Relaxed surfaces of InPbF7 (P21)

Miller indices refer to the conventional cell with roughly a = 5.7 Å, b = 5.5 Å, c = 8.2 Å, beta = 104.8°. A slab's termination, or an adsorbate's site, needn't be the most stable one. Unless it was free, the lattice is the bulk crystal's, which may come from another functional.

A (001) slab (28 F, 4 In and 4 Pb atoms), relaxed in r2SCAN+rVV10:
36
Lattice="5.4708 0 0 0 5.7175 0 0 0 30.4953" pbc="T T F"
F 4.2 5.401 7.063
F 2.795 3.504 8.863
F 2.317 0.783 8.991
Pb 4.04 5.229 9.013
F 0.287 3.987 9.05
F 5.14 1.326 9.303
In 1.374 2.379 9.971
F 3.786 5.068 11.024
F 3.026 2.462 11.292
F 1.125 0.642 11.418
F 0.268 3.201 11.535
In 4.104 3.35 12.82
F 2.278 4.377 13.169
F 4.973 5.197 13.33
Pb 1.325 0.499 13.455
F 3.047 1.61 13.724
F 0.158 2.18 13.856
F 3.954 3.691 15.06
F 1.218 5.702 15.435
F 2.894 1.496 16.639
F 0.312 2.066 16.771
Pb 4.06 3.177 17.041
F 2.238 4.197 17.166
F 5.014 5.017 17.327
In 1.369 0.326 17.675
F 3.004 0.475 18.961
F 3.86 3.034 19.077
F 0.291 1.215 19.203
F 1.05 4.325 19.471
In 4.11 1.297 20.525
F 2.405 2.35 21.193
F 3.022 5.407 21.445
F 5.052 2.893 21.505
Pb 1.305 4.165 21.482
F 0.06 0.173 21.632
F 1.465 3.992 23.432

A (001) slab (42 F, 6 In and 6 Pb atoms), relaxed in r2SCAN+rVV10 with the first 20 atoms held:
54
Lattice="5.4708 0 0 0 5.7175 0 0 0 38.3461" pbc="T T F"
F 3.979 3.506 15.061
F 1.244 0.17 15.434
F 2.989 1.471 16.78
F 0.42 2.193 16.867
Pb 4.098 3.213 17.08
F 2.322 4.316 17.064
F 5.019 5.083 17.237
In 1.371 0.368 17.691
F 3.749 3.051 19.087
F 2.886 0.457 19.154
F 0.151 1.178 19.192
F 1.014 4.302 19.259
In 4.106 1.266 20.655
F 2.284 2.269 21.109
F 5.057 3.036 21.282
Pb 1.363 4.14 21.266
F 3.156 5.159 21.479
F 0.254 0.164 21.566
F 3.979 1.464 22.912
F 1.244 3.847 23.285
F 4.199 5.398 7.055
F 2.809 3.492 8.845
F 2.32 0.768 8.973
F 0.3 3.982 9.012
Pb 4.048 5.218 9.006
F 5.139 1.323 9.284
In 1.378 2.37 9.938
F 3.797 5.072 11.022
F 3.012 2.466 11.274
F 1.119 0.613 11.388
F 0.263 3.205 11.482
In 4.129 3.299 12.808
F 2.315 4.33 13.206
Pb 1.36 0.46 13.416
F 5.027 5.115 13.374
F 3.131 1.507 13.646
F 0.232 2.169 13.784
F 2.968 5.183 24.562
F 0.395 0.128 24.7
Pb 4.096 1.175 24.93
F 2.291 2.237 24.972
F 5.05 3.022 25.14
In 1.393 4.053 25.538
F 2.999 4.147 26.864
F 3.854 1.022 26.959
F 0.276 4.887 27.072
F 1.061 2.28 27.324
In 4.113 4.983 28.408
F 2.404 0.312 29.062
Pb 1.313 2.135 29.34
F 3.035 3.37 29.334
F 5.055 0.867 29.373
F 0.074 3.861 29.501
F 1.464 1.954 31.291
